Relaxed structures: I-42d CuAlSe2(110) on Fd-3m Si(110)

1 cell of CuAlSe2(110) on 2 of Si(110), with [1-1-1] along [1-1-2]; the film is strained by −1.4% and −2.6% in the plane and +1.6% along its normal. The learned potential PET-MAD placed the film on the substrate, for up to three pairs of terminations. DFT then relaxed up to 6 Å on each side of the interface, with the rest of the substrate held and the rest of the film rigid, and the same atoms of each slab alone.

The interface (12 Al, 12 Cu, 4 H, 24 Se and 48 Si atoms), relaxed in r2SCAN+rVV10:
100
Lattice="3.8403 5.431 0 -3.8403 5.431 0 0 0 60.48" pbc="T T F"
H 0.008 2.223 6.884
H -1.909 4.58 6.884
H 1.932 4.58 6.884
H 0.008 7.654 6.884
Si 0.008 1.355 8.101
Si -1.913 5.451 8.1
Si 1.927 5.451 8.1
Si 0.008 6.786 8.101
Si 0.006 2.723 10.001
Si -1.913 4.077 9.999
Si 1.927 4.077 9.999
Si 0.006 8.154 10.001
Si 0.004 1.359 11.913
Si -1.918 5.435 11.914
Si 1.922 5.435 11.914
Si 0.004 6.79 11.913
Si 0 2.716 13.828
Si -1.92 4.073 13.828
Si 1.92 4.073 13.828
Si 0 8.146 13.828
Si 0 1.358 15.748
Si -1.92 5.431 15.748
Si 1.92 5.431 15.748
Si 0 6.789 15.748
Si 0 2.716 17.668
Si -1.92 4.073 17.668
Si 1.92 4.073 17.668
Si 0 8.146 17.668
Si 0 1.358 19.588
Si -1.92 5.431 19.588
Si 1.92 5.431 19.588
Si 0 6.789 19.588
Si 0 2.716 21.508
Si -1.92 4.073 21.508
Si 1.92 4.073 21.508
Si 0 8.146 21.508
Si 0 1.358 23.428
Si -1.92 5.431 23.428
Si 1.92 5.431 23.428
Si 0 6.789 23.428
Si -1.924 4.068 25.339
Si 1.92 4.074 25.341
Si 0 2.716 25.36
Si -0.005 8.145 25.354
Si -1.922 5.438 27.243
Si -0.02 1.336 27.284
Si 1.912 5.399 27.269
Si 0.011 6.771 27.272
Si 0.046 2.85 29.09
Si -0.056 8.238 29.105
Si -1.94 4.104 29.173
Si 1.931 4.206 29.281
Cu 1.868 5.547 31.063
Al -1.861 5.599 31.085
Se -0.029 1.596 31.186
Se 0.019 7.075 31.176
Cu 0.007 8.415 33.137
Al 0.006 3.057 33.161
Se -1.927 4.423 33.181
Se 1.94 4.418 33.202
Se 0.01 1.705 35.14
Cu -1.907 5.724 35.186
Al 1.925 5.739 35.183
Se 0.008 7.138 35.178
Cu 0.007 2.999 37.179
Se -1.913 4.413 37.185
Se 1.93 4.41 37.165
Al 0.009 8.448 37.174
Se 0.011 1.693 39.19
Al -1.909 5.731 39.179
Cu 1.926 5.717 39.177
Se 0.007 7.13 39.169
Al 0.009 3.017 41.18
Se -1.91 4.41 41.171
Se 1.928 4.413 41.191
Cu 0.007 8.43 41.185
Se 0.007 1.7 43.174
Cu -1.914 5.717 43.183
Al 1.932 5.731 43.185
Se 0.011 7.124 43.196
Cu 0.007 2.999 45.19
Se -1.913 4.413 45.196
Se 1.93 4.41 45.176
Al 0.009 8.448 45.185
Se 0.011 1.693 47.201
Al -1.909 5.731 47.191
Cu 1.926 5.717 47.188
Se 0.007 7.13 47.18
Al 0.04 3.009 49.185
Se -1.895 4.396 49.195
Se 1.931 4.433 49.19
Cu 0 8.424 49.218
Se 0.06 1.62 51.116
Al 1.884 5.776 51.196
Se -0.101 7.073 51.191
Cu -1.972 5.382 51.437
Cu -0.073 3.46 52.538
Al 0.171 8.982 52.564
Se 1.965 4.525 53.198
Se -1.859 4.443 53.618

The strained slab of I-42d CuAlSe2(110) alone (12 Al, 12 Cu and 24 Se atoms), relaxed in r2SCAN+rVV10:
48
Lattice="3.8403 5.431 0 -3.8403 5.431 0 0 0 36" pbc="T T F"
Se 0.059 7.161 6.539
Se 0.044 1.792 6.978
Cu 1.837 6.17 7.627
Al -1.739 6.266 7.624
Cu -0.049 8.097 8.724
Al -0.039 3.047 8.979
Se -2.026 4.346 8.984
Se 1.975 4.332 9.058
Se 0.009 1.716 10.988
Cu -1.924 5.702 10.961
Al 1.955 5.719 10.997
Se 0.019 7.11 10.976
Cu 0.004 2.994 12.996
Se -1.915 4.408 13.002
Se 1.927 4.405 12.982
Al 0.007 8.443 12.991
Se 0.008 1.688 15.007
Al -1.911 5.726 14.996
Cu 1.923 5.712 14.994
Se 0.005 7.125 14.985
Al 0.007 3.012 16.996
Se -1.913 4.405 16.987
Se 1.925 4.408 17.007
Cu 0.004 8.425 17.001
Se 0.004 1.694 18.991
Cu -1.917 5.712 19
Al 1.929 5.726 19.002
Se 0.008 7.119 19.012
Cu 0.004 2.994 21.007
Se -1.915 4.408 21.013
Se 1.927 4.405 20.993
Al 0.007 8.443 21.002
Se 0.008 1.688 23.018
Al -1.911 5.726 23.007
Cu 1.923 5.712 23.005
Se 0.005 7.125 22.996
Al 0.038 3.004 25.002
Se -1.898 4.39 25.012
Se 1.928 4.428 25.006
Cu -0.002 8.419 25.035
Se 0.057 1.615 26.932
Al 1.881 5.771 27.013
Se -0.104 7.068 27.008
Cu -1.974 5.377 27.254
Cu -0.076 3.455 28.355
Al 0.168 8.977 28.381
Se 1.962 4.52 29.014
Se -1.862 4.438 29.435
